Relaxed structures from a DFT study of Mg on Ga's site at the As core of the Lomer edge dislocation in GaAs (F-43m)

They can include metastable forms and reference structures, such as a clean host or a free molecule. Learned potentials proposed many of the starting structures, and made any amorphous part.

The defect in the dipole's cell (As280Ga279Mg, charge -1), relaxed in r2SCAN:
560
Lattice="19.9079 -20.1493 -2.0116 19.9108 20.1493 1.9971 0 0 16.0337" pbc="T T T"
Ga 19.943 -18.002 -0.008
As 22.042 -16.565 -0.008
As 18.07 -16.51 -0.007
Ga 24.433 -12.284 -0.01
Ga 20.442 -12.248 -0.008
Ga 16.545 -12.138 -0.004
Ga 12.657 -11.974 0.01
As 26.512 -10.886 -0.01
As 18.536 -10.751 -0.008
As 22.456 -10.812 -0.01
As 10.615 -10.692 -0.002
As 14.653 -10.657 -0.023
Ga 8.632 -6.681 -0.001
Ga 12.598 -6.681 -0.004
Ga 16.501 -6.562 -0.006
Ga 20.371 -6.475 -0.008
Ga 24.38 -6.469 -0.009
Ga 28.47 -6.38 -0.011
Ga 32.581 -6.381 -0.012
As 10.615 -5.366 -0.004
As 6.727 -5.226 -0.003
As 14.504 -5.226 -0.005
As 18.359 -5.035 -0.008
As 22.322 -5.027 -0.009
As 26.359 -4.977 -0.009
As 34.691 -4.978 -0.011
As 30.525 -4.859 -0.01
Ga 9.398 -1.24 -0.004
Ga 11.833 -1.24 -0.004
Ga 5.55 -0.824 -0.002
Ga 15.681 -0.823 -0.007
Ga 1.534 -0.742 -0.001
Ga 19.698 -0.741 -0.008
Ga 23.737 -0.697 -0.009
Ga 37.314 -0.697 -0.014
Ga 27.828 -0.636 -0.019
Ga 33.223 -0.636 -0.021
As 30.525 4.267 1.931
As 19.549 -19.403 1.997
Ga 18.313 -15.094 1.996
Ga 22.267 -15.141 1.996
As 20.346 -13.67 1.996
As 24.353 -13.737 1.995
As 16.513 -13.518 1.998
Ga 18.532 -9.359 1.997
Ga 22.456 -9.366 1.995
Ga 26.502 -9.395 1.994
Ga 10.616 -9.349 2
Ga 14.631 -9.336 1.998
As 8.607 -8.024 2.001
As 12.623 -8.024 1.999
As 16.581 -7.93 1.998
As 20.473 -7.898 1.996
As 24.466 -7.93 1.995
As 28.512 -7.878 1.994
Ga 10.615 -4.033 2
Ga 6.843 -3.865 2.001
Ga 14.388 -3.866 1.999
Ga 18.165 -3.623 1.996
Ga 22.137 -3.594 1.995
Ga 26.229 -3.518 1.995
Ga 34.822 -3.518 1.993
Ga 30.526 -3.359 1.992
As 8.791 -2.514 2
As 12.44 -2.516 2
As 5.119 -2.215 2.002
As 16.112 -2.215 1.997
As 20.053 -2.147 1.997
As 24.064 -2.117 1.996
As 36.986 -2.117 1.991
As 28.23 -2.023 1.997
As 32.822 -2.023 1.995
Ga 8.181 1.908 2.001
Ga 13.051 1.908 1.998
Ga 4.05 2.097 2.003
Ga 17.182 2.097 1.996
Ga 21.197 2.147 1.995
Ga 25.141 2.212 1.995
Ga 35.91 2.212 1.989
Ga 28.807 2.69 1.963
Ga 32.243 2.688 1.962
As 10.616 3.104 2
As 6.239 3.466 2.002
As 14.993 3.466 1.999
As 19.098 3.584 1.998
As 23.07 3.639 1.997
As 26.775 3.938 1.999
As 34.275 3.937 1.997
Ga 8.6 7.716 2.001
Ga 12.633 7.716 2
Ga 16.708 7.865 1.998
Ga 20.7 7.902 1.996
Ga 24.596 8.011 1.997
Ga 28.485 8.174 2.01
As 10.617 9.24 2
As 14.628 9.263 1.999
As 18.685 9.337 1.998
As 22.606 9.398 1.994
As 26.489 9.492 1.978
Ga 24.641 13.587 1.995
Ga 16.762 13.679 1.999
Ga 20.771 13.674 1.997
As 18.82 15.122 1.998
As 22.783 15.114 1.996
Ga 19.944 -18.002 4.001
As 22.043 -16.565 3.999
As 18.071 -16.51 4
Ga 24.433 -12.284 3.999
Ga 20.442 -12.247 4.001
Ga 16.546 -12.138 4
Ga 12.658 -11.973 3.988
As 26.513 -10.885 3.998
As 18.536 -10.751 4.003
As 22.457 -10.811 4
As 10.615 -10.691 4.002
As 14.653 -10.656 4.019
Ga 8.632 -6.681 4.003
Ga 12.598 -6.681 4.001
Ga 16.502 -6.562 4.002
Ga 20.371 -6.474 4
Ga 24.381 -6.468 3.999
Ga 28.471 -6.378 3.997
Ga 32.58 -6.378 3.997
As 10.615 -5.366 4.004
As 6.727 -5.226 4.005
As 14.504 -5.226 4.003
As 18.359 -5.034 4.001
As 22.322 -5.027 4
As 26.359 -4.977 3.998
As 34.691 -4.977 3.996
As 30.525 -4.856 3.997
Ga 9.398 -1.24 4.003
Ga 11.833 -1.24 4.004
Ga 5.55 -0.824 4.006
Ga 15.681 -0.823 4.001
Ga 1.534 -0.741 4.007
Ga 19.698 -0.74 4.001
Ga 23.738 -0.694 3.999
Ga 37.313 -0.694 3.994
Ga 27.842 -0.602 3.998
Ga 33.209 -0.602 3.996
As 7.748 0.527 4.006
As 13.482 0.527 4.002
As 3.674 0.694 4.008
As 17.556 0.694 4.001
As 21.591 0.746 4
As 25.63 0.819 4
As 35.422 0.82 3.994
As 29.282 1.372 3.998
As 31.767 1.371 3.997
Ga 10.616 4.631 4.004
Ga 6.405 4.909 4.006
Ga 14.827 4.908 4.003
Ga 18.874 5.008 4.001
Ga 22.828 5.055 4
Ga 26.656 5.332 3.998
Ga 34.397 5.331 3.996
Mg 30.528 5.595 4.002
As 8.583 6.211 4.005
As 12.649 6.211 4.004
As 16.787 6.412 4.002
As 20.795 6.479 4.001
As 24.628 6.631 3.999
As 28.441 6.873 3.999
As 32.613 6.875 3.996
Ga 10.617 10.746 4.004
Ga 14.64 10.754 4.004
Ga 18.686 10.782 4.002
Ga 22.61 10.79 4
Ga 26.511 10.812 3.999
As 16.676 12.219 4.003
As 24.561 12.219 3.999
As 12.629 12.271 4.004
As 20.668 12.251 4.001
Ga 22.977 16.526 4
Ga 19.006 16.555 4.002
As 21.088 18.002 4.001
As 19.548 -19.404 6.005
Ga 18.284 -15.094 6.003
Ga 22.253 -15.142 6.004
As 20.326 -13.672 6.004
As 24.345 -13.738 6.003
As 16.471 -13.517 6.005
Ga 18.533 -9.358 6.007
Ga 22.456 -9.366 6.004
Ga 26.501 -9.395 6.002
Ga 10.615 -9.342 5.996
Ga 14.638 -9.317 6.015
As 8.607 -8.018 6.01
As 12.623 -8.018 6.008
As 16.589 -7.92 6.013
As 20.474 -7.898 6.006
As 24.466 -7.93 6.003
As 28.512 -7.878 6.001
Ga 10.615 -4.032 6.007
Ga 6.843 -3.864 6.008
Ga 14.388 -3.865 6.007
Ga 18.165 -3.622 6.005
Ga 22.137 -3.594 6.004
Ga 26.229 -3.517 6.001
Ga 34.823 -3.518 5.999
Ga 30.526 -3.359 6.002
As 8.791 -2.513 6.008
As 12.44 -2.514 6.008
As 5.119 -2.215 6.011
As 16.112 -2.214 6.006
As 20.053 -2.146 6.005
As 24.064 -2.117 6.003
As 36.986 -2.117 5.998
As 28.23 -2.023 5.999
As 32.822 -2.023 5.997
Ga 8.181 1.908 6.01
Ga 13.051 1.908 6.007
Ga 4.05 2.097 6.012
Ga 17.182 2.098 6.005
Ga 21.197 2.148 6.005
Ga 25.141 2.212 6.004
Ga 35.911 2.212 5.999
Ga 28.805 2.689 6.032
Ga 32.244 2.686 6.032
As 10.616 3.104 6.008
As 6.239 3.466 6.01
As 14.993 3.466 6.007
As 19.098 3.584 6.005
As 23.07 3.639 6.003
As 26.775 3.938 5.998
As 34.275 3.936 5.995
Ga 8.601 7.717 6.009
Ga 12.633 7.716 6.008
Ga 16.708 7.865 6.007
Ga 20.7 7.902 6.006
Ga 24.596 8.012 6.001
Ga 28.484 8.175 5.986
As 10.617 9.241 6.009
As 14.628 9.264 6.008
As 18.685 9.337 6.007
As 22.605 9.398 6.005
As 26.488 9.492 6.02
Ga 24.64 13.587 6.003
Ga 16.761 13.68 6.007
Ga 20.77 13.675 6.005
As 18.82 15.123 6.006
As 22.782 15.114 6.005
As 30.525 4.265 6.07
Ga 19.94 -18.002 8.009
As 22.038 -16.566 8.008
As 18.065 -16.511 8.008
Ga 24.429 -12.285 8.007
Ga 20.436 -12.25 8.009
Ga 16.54 -12.142 8.009
Ga 12.632 -11.979 8.004
As 26.51 -10.887 8.006
As 18.53 -10.753 8.01
As 22.451 -10.814 8.007
As 10.615 -10.672 8.011
As 14.638 -10.673 8.012
Ga 8.633 -6.676 8.012
Ga 12.597 -6.676 8.01
Ga 16.504 -6.556 8.015
Ga 20.371 -6.473 8.009
Ga 24.381 -6.469 8.006
Ga 28.47 -6.38 8.006
Ga 32.581 -6.38 8.005
As 10.614 -5.36 8.013
As 6.727 -5.223 8.014
As 14.504 -5.223 8.012
As 18.361 -5.03 8.012
As 22.322 -5.027 8.008
As 26.359 -4.977 8.005
As 34.691 -4.978 8.003
As 30.525 -4.859 8.004
Ga 9.398 -1.239 8.011
Ga 11.833 -1.239 8.012
Ga 5.55 -0.823 8.015
Ga 15.681 -0.823 8.01
Ga 1.533 -0.74 8.016
Ga 19.698 -0.74 8.009
Ga 23.737 -0.697 8.008
Ga 37.314 -0.697 8.003
Ga 27.828 -0.636 8.015
Ga 33.224 -0.636 8.013
As 7.748 0.528 8.014
As 13.483 0.528 8.011
As 3.674 0.694 8.016
As 17.557 0.694 8.009
As 21.592 0.746 8.008
As 25.631 0.814 8.008
As 35.421 0.815 8.002
As 29.281 1.321 8.021
As 31.767 1.318 8.02
Ga 10.616 4.631 8.013
Ga 6.4 4.909 8.014
Ga 14.832 4.908 8.011
Ga 18.888 5.008 8.009
Ga 22.857 5.055 8.007
Ga 26.689 5.309 8.001
Ga 34.361 5.308 7.999
Ga 30.525 5.559 8.036
As 8.581 6.211 8.013
As 12.651 6.211 8.012
As 16.796 6.41 8.011
As 20.815 6.477 8.009
As 24.669 6.633 8.006
As 28.523 6.842 8.002
As 32.528 6.842 8
Ga 10.617 10.746 8.013
Ga 14.641 10.754 8.012
Ga 18.686 10.782 8.011
Ga 22.609 10.792 8.009
Ga 26.503 10.831 8.016
As 16.676 12.219 8.011
As 24.553 12.23 8.014
As 12.629 12.271 8.012
As 20.667 12.252 8.01
Ga 22.977 16.527 8.009
Ga 19.006 16.555 8.01
As 21.088 18.003 8.009
As 19.547 -19.403 10.014
Ga 18.282 -15.096 10.014
Ga 22.251 -15.142 10.013
As 20.323 -13.673 10.013
As 24.343 -13.739 10.011
As 16.469 -13.518 10.015
Ga 18.529 -9.36 10.014
Ga 22.453 -9.368 10.011
Ga 26.5 -9.396 10.01
Ga 10.615 -9.335 10.017
Ga 14.627 -9.331 10.015
As 8.606 -8.015 10.018
As 12.623 -8.015 10.016
As 16.579 -7.929 10.015
As 20.471 -7.899 10.013
As 24.464 -7.932 10.01
As 28.511 -7.88 10.009
Ga 10.615 -4.029 10.017
Ga 6.844 -3.862 10.018
Ga 14.387 -3.863 10.016
Ga 18.166 -3.618 10.014
Ga 22.136 -3.595 10.012
Ga 26.224 -3.527 10.013
Ga 34.828 -3.528 10.011
Ga 30.526 -3.37 10.011
As 8.791 -2.51 10.017
As 12.44 -2.512 10.017
As 5.119 -2.213 10.019
As 16.112 -2.213 10.014
As 20.055 -2.144 10.014
As 24.064 -2.119 10.012
As 36.986 -2.12 10.007
As 28.226 -2.04 10.016
As 32.826 -2.04 10.014
Ga 8.179 1.908 10.018
Ga 13.053 1.908 10.015
Ga 4.048 2.098 10.02
Ga 17.185 2.098 10.014
Ga 21.2 2.147 10.013
Ga 25.14 2.205 10.011
Ga 35.912 2.205 10.005
Ga 28.794 2.675 10.012
Ga 32.255 2.672 10.011
As 10.616 3.105 10.017
As 6.237 3.466 10.018
As 14.995 3.466 10.015
As 19.102 3.584 10.014
As 23.075 3.638 10.012
As 26.775 3.934 10.008
As 34.274 3.933 10.006
As 30.526 4.272 10.034
Ga 8.599 7.716 10.017
Ga 12.634 7.716 10.016
Ga 16.712 7.864 10.015
Ga 20.706 7.899 10.013
Ga 24.6 8.008 10.01
Ga 28.509 8.17 10.004
As 10.617 9.239 10.017
As 14.631 9.262 10.015
As 18.689 9.335 10.015
As 22.611 9.397 10.012
As 26.502 9.476 10.013
Ga 24.638 13.594 10.016
Ga 16.762 13.68 10.015
Ga 20.77 13.676 10.014
As 18.819 15.123 10.014
As 22.78 15.119 10.016
Ga 19.94 -18.002 12.018
As 22.038 -16.566 12.017
As 18.065 -16.511 12.019
Ga 24.429 -12.285 12.016
Ga 20.436 -12.25 12.017
Ga 16.54 -12.142 12.02
Ga 12.631 -11.98 12.028
As 26.51 -10.887 12.015
As 18.529 -10.753 12.018
As 22.452 -10.813 12.016
As 10.615 -10.672 12.023
As 14.638 -10.673 12.018
Ga 8.633 -6.677 12.023
Ga 12.597 -6.676 12.021
Ga 16.503 -6.556 12.015
Ga 20.37 -6.474 12.016
Ga 24.378 -6.474 12.015
Ga 28.469 -6.384 12.014
Ga 32.582 -6.385 12.013
As 10.614 -5.36 12.02
As 6.727 -5.223 12.021
As 14.503 -5.224 12.02
As 18.36 -5.031 12.015
As 22.321 -5.028 12.016
As 26.356 -4.985 12.014
As 34.695 -4.986 12.012
As 30.525 -4.866 12.013
Ga 9.398 -1.238 12.022
Ga 11.833 -1.239 12.022
Ga 5.549 -0.823 12.024
Ga 15.681 -0.822 12.019
Ga 1.533 -0.74 12.025
Ga 19.699 -0.74 12.018
Ga 23.737 -0.699 12.016
Ga 37.314 -0.699 12.012
Ga 27.827 -0.629 12.015
Ga 33.226 -0.629 12.013
As 7.747 0.528 12.023
As 13.483 0.528 12.02
As 3.673 0.694 12.025
As 17.558 0.694 12.018
As 21.593 0.746 12.017
As 25.63 0.815 12.017
As 35.421 0.815 12.011
As 29.281 1.336 12.015
As 31.767 1.333 12.014
Ga 10.616 4.631 12.021
Ga 6.399 4.909 12.023
Ga 14.833 4.908 12.02
Ga 18.89 5.007 12.018
Ga 22.859 5.053 12.017
Ga 26.688 5.305 12.015
Ga 34.362 5.304 12.013
Ga 30.526 5.581 12.015
As 8.58 6.211 12.022
As 12.652 6.211 12.02
As 16.797 6.41 12.019
As 20.818 6.476 12.018
As 24.671 6.632 12.016
As 28.517 6.845 12.015
As 32.534 6.845 12.013
Ga 10.617 10.744 12.021
Ga 14.642 10.753 12.02
Ga 18.689 10.781 12.018
Ga 22.612 10.79 12.016
Ga 26.514 10.818 12.016
As 16.678 12.217 12.018
As 24.562 12.221 12.016
As 12.63 12.269 12.02
As 20.67 12.25 12.018
Ga 22.975 16.531 12.018
Ga 19.007 16.554 12.019
As 21.087 18.005 12.018
As 19.548 -19.405 14.022
Ga 18.284 -15.093 14.024
Ga 22.253 -15.141 14.021
As 20.325 -13.672 14.022
As 24.345 -13.738 14.02
As 16.471 -13.517 14.025
Ga 18.532 -9.359 14.022
Ga 22.455 -9.367 14.02
Ga 26.501 -9.396 14.019
Ga 10.615 -9.343 14.037
Ga 14.638 -9.318 14.014
As 8.607 -8.019 14.025
As 12.623 -8.018 14.023
As 16.588 -7.92 14.017
As 20.474 -7.898 14.02
As 24.465 -7.931 14.02
As 28.512 -7.88 14.019
Ga 10.615 -4.032 14.027
Ga 6.844 -3.865 14.027
Ga 14.388 -3.865 14.025
Ga 18.165 -3.623 14.022
Ga 22.135 -3.596 14.02
Ga 26.223 -3.528 14.016
Ga 34.828 -3.529 14.014
Ga 30.526 -3.37 14.016
As 8.791 -2.513 14.025
As 12.44 -2.514 14.026
As 5.119 -2.215 14.028
As 16.112 -2.215 14.023
As 20.053 -2.147 14.022
As 24.064 -2.12 14.02
As 36.987 -2.12 14.015
As 28.225 -2.041 14.014
As 32.826 -2.041 14.012
Ga 8.179 1.908 14.027
Ga 13.053 1.908 14.024
Ga 4.047 2.098 14.029
Ga 17.185 2.098 14.022
Ga 21.2 2.147 14.022
Ga 25.14 2.205 14.023
Ga 35.911 2.205 14.017
Ga 28.795 2.675 14.018
Ga 32.254 2.673 14.017
As 10.615 3.105 14.025
As 6.237 3.466 14.027
As 14.995 3.466 14.024
As 19.102 3.584 14.023
As 23.076 3.638 14.023
As 26.775 3.934 14.022
As 34.274 3.933 14.02
As 30.526 4.273 13.996
Ga 8.599 7.716 14.026
Ga 12.634 7.716 14.025
Ga 16.712 7.864 14.023
Ga 20.706 7.899 14.022
Ga 24.6 8.008 14.022
Ga 28.51 8.169 14.027
As 10.617 9.24 14.025
As 14.631 9.262 14.024
As 18.689 9.335 14.023
As 22.611 9.397 14.02
As 26.503 9.475 14.019
Ga 24.638 13.593 14.016
Ga 16.765 13.675 14.023
Ga 20.771 13.675 14.022
As 18.82 15.121 14.022
As 22.781 15.118 14.019
As 7.748 0.527 16.031
As 13.482 0.527 16.028
As 3.674 0.693 16.033
As 17.557 0.694 16.026
As 21.591 0.745 16.025
As 25.631 0.813 16.026
As 35.42 0.814 16.02
As 29.281 1.32 16.009
As 31.767 1.318 16.007
Ga 10.616 4.631 16.03
Ga 6.4 4.909 16.031
Ga 14.832 4.909 16.028
Ga 18.888 5.008 16.027
Ga 22.857 5.056 16.028
Ga 26.69 5.309 16.03
Ga 34.361 5.308 16.027
Ga 30.526 5.556 15.998
As 8.581 6.211 16.03
As 12.651 6.211 16.029
As 16.796 6.411 16.028
As 20.815 6.477 16.027
As 24.67 6.633 16.026
As 28.524 6.841 16.029
As 32.528 6.841 16.027
Ga 10.617 10.745 16.03
Ga 14.641 10.753 16.028
Ga 18.686 10.781 16.027
Ga 22.609 10.791 16.024
Ga 26.503 10.83 16.016
As 16.677 12.217 16.029
As 24.553 12.229 16.018
As 12.63 12.269 16.03
As 20.667 12.251 16.025
Ga 22.977 16.526 16.026
Ga 19.007 16.553 16.027
As 21.089 18.002 16.026
